Relaxed surfaces of HfV2O7 (Pa-3)

Miller indices refer to the conventional cell with roughly a = 8.9 Å. A slab's termination, or an adsorbate's site, needn't be the most stable one. Unless it was free, the lattice is the bulk crystal's, which may come from another functional.

A (100) slab (8 Hf, 56 O and 16 V atoms), relaxed in r2SCAN:
80
Lattice="8.8656 0 0 0 8.8656 0 0 0 33.5145" pbc="T T F"
O 3.538 0.785 7.614
O 0.895 5.218 7.614
V 3.459 1.278 9.106
V 0.974 5.711 9.106
O 3.938 2.96 9.208
O 0.495 7.392 9.208
O 1.852 1.04 9.725
O 2.581 5.473 9.725
O 4.57 0.27 10.134
O 8.728 4.703 10.134
Hf 0.206 0.106 10.345
Hf 4.227 4.539 10.345
O 8.179 1.962 10.437
O 5.12 6.395 10.437
O 6.167 3.843 10.683
O 7.132 8.276 10.683
V 7.79 3.526 10.971
V 5.508 7.959 10.971
O 3.601 3.967 12.125
O 0.832 8.4 12.125
O 8.105 3.66 12.659
O 5.193 8.093 12.659
O 3.908 1.634 13.649
O 0.524 6.067 13.649
V 3.404 3.238 13.661
V 1.028 7.671 13.661
O 1.787 3.335 14.071
O 2.646 7.768 14.071
Hf 8.806 4.225 14.46
Hf 4.492 8.658 14.46
O 4.353 4.158 14.812
O 0.08 8.591 14.812
O 6.274 0.571 15.125
O 7.025 5.003 15.125
O 8.3 2.434 15.363
O 4.998 6.866 15.363
V 7.857 0.834 15.664
V 5.441 5.267 15.664
O 3.564 0.495 16.218
O 0.869 4.928 16.218
O 7.997 0.495 17.297
O 5.301 4.928 17.297
V 3.424 0.834 17.85
V 1.008 5.267 17.85
O 3.867 2.434 18.151
O 0.565 6.866 18.151
O 1.841 0.571 18.39
O 2.592 5.003 18.39
O 8.786 4.158 18.703
O 4.513 8.591 18.703
Hf 4.373 4.225 19.055
Hf 0.059 8.658 19.055
O 6.22 3.335 19.444
O 7.079 7.768 19.444
O 8.341 1.634 19.865
V 7.837 3.238 19.853
O 4.957 6.067 19.865
V 5.461 7.671 19.853
O 3.673 3.66 20.855
O 0.76 8.093 20.855
O 8.034 3.967 21.39
O 5.264 8.4 21.39
V 3.358 3.526 22.544
V 1.075 7.959 22.544
O 1.734 3.843 22.831
O 2.699 8.276 22.831
O 3.746 1.962 23.078
O 0.687 6.395 23.078
Hf 4.639 0.106 23.169
Hf 8.66 4.539 23.169
O 0.137 0.27 23.38
O 4.296 4.703 23.38
O 6.284 1.04 23.789
O 7.014 5.473 23.789
O 8.371 2.96 24.307
O 4.928 7.392 24.307
V 7.891 1.278 24.409
V 5.407 5.711 24.409
O 7.971 0.785 25.901
O 5.327 5.218 25.901

A (100) slab (12 Hf, 84 O and 24 V atoms), relaxed in r2SCAN with the first 44 atoms held:
120
Lattice="8.8656 0 0 0 8.8656 0 0 0 42.3801" pbc="T T F"
O 3.636 0.563 16.366
O 0.797 4.996 16.366
O 8.069 0.563 17.149
O 5.229 4.996 17.149
V 3.422 1.011 17.962
V 1.011 5.444 17.962
O 3.87 2.608 18.177
O 0.563 7.041 18.177
O 1.825 0.797 18.411
O 2.608 5.229 18.411
Hf 0 0 18.974
O 4.433 0 18.974
O 0 4.433 18.974
Hf 4.433 4.433 18.974
O 6.258 3.636 19.537
O 7.041 8.069 19.537
O 8.303 1.825 19.77
O 4.996 6.258 19.77
V 7.854 3.422 19.985
V 5.444 7.854 19.985
O 3.636 3.87 20.798
O 0.797 8.303 20.798
O 8.069 3.87 21.582
O 5.229 8.303 21.582
V 3.422 3.422 22.395
V 1.011 7.854 22.395
O 3.87 1.825 22.61
O 0.563 6.258 22.61
O 1.825 3.636 22.843
O 2.608 8.069 22.843
O 0 0 23.406
Hf 4.433 0 23.406
Hf 0 4.433 23.406
O 4.433 4.433 23.406
O 6.258 0.797 23.969
O 7.041 5.229 23.969
O 8.303 2.608 24.203
O 4.996 7.041 24.203
V 7.854 1.011 24.418
V 5.444 5.444 24.418
O 3.636 0.563 25.231
O 0.797 4.996 25.231
O 8.069 0.563 26.014
O 5.229 4.996 26.014
O 3.625 0.855 7.615
O 0.807 5.288 7.615
V 3.471 1.389 9.086
V 0.962 5.822 9.086
O 3.975 3.068 9.16
O 0.458 7.501 9.16
O 1.826 1.171 9.619
O 2.607 5.604 9.619
O 4.533 0.403 10.187
O 8.765 4.836 10.187
Hf 0.199 0.231 10.285
Hf 4.234 4.664 10.285
O 8.202 2.105 10.517
O 5.096 6.538 10.517
O 6.176 3.995 10.714
O 7.122 8.427 10.714
V 7.803 3.676 11.028
V 5.496 8.109 11.028
O 3.482 4.022 11.989
O 0.951 8.455 11.989
O 8.115 3.836 12.713
O 5.183 8.269 12.713
V 3.392 3.418 13.585
V 1.041 7.851 13.585
O 3.86 1.808 13.68
O 0.572 6.241 13.68
O 1.819 3.57 14.12
O 2.613 8.003 14.12
Hf 8.839 4.431 14.513
Hf 4.46 8.864 14.513
O 4.444 4.412 14.562
O 8.854 8.845 14.562
O 6.233 0.837 15.102
O 7.066 5.27 15.102
O 8.29 2.637 15.367
O 5.008 7.069 15.367
V 7.843 1.03 15.558
V 5.455 5.463 15.558
V 3.41 1.03 26.823
V 1.022 5.463 26.823
O 3.857 2.637 27.013
O 0.576 7.069 27.013
O 1.8 0.837 27.278
O 2.633 5.27 27.278
O 0.012 4.412 27.818
O 4.421 8.845 27.818
Hf 4.406 4.431 27.867
Hf 0.027 8.864 27.867
O 6.252 3.57 28.26
O 7.046 8.003 28.26
O 8.293 1.808 28.7
O 5.005 6.241 28.7
V 7.825 3.418 28.795
V 5.473 7.851 28.795
O 3.682 3.836 29.667
O 0.751 8.269 29.667
O 7.914 4.022 30.391
O 5.384 8.455 30.391
V 3.37 3.676 31.353
V 1.063 8.109 31.353
O 1.743 3.995 31.666
O 2.689 8.427 31.666
O 3.769 2.105 31.863
O 0.664 6.538 31.863
Hf 4.632 0.231 32.095
Hf 8.667 4.664 32.095
O 0.101 0.403 32.193
O 4.332 4.836 32.193
O 6.259 1.171 32.761
O 7.04 5.604 32.761
O 8.407 3.068 33.22
O 4.891 7.501 33.22
V 7.904 1.389 33.294
V 5.394 5.822 33.294
O 8.058 0.855 34.765
O 5.24 5.288 34.765
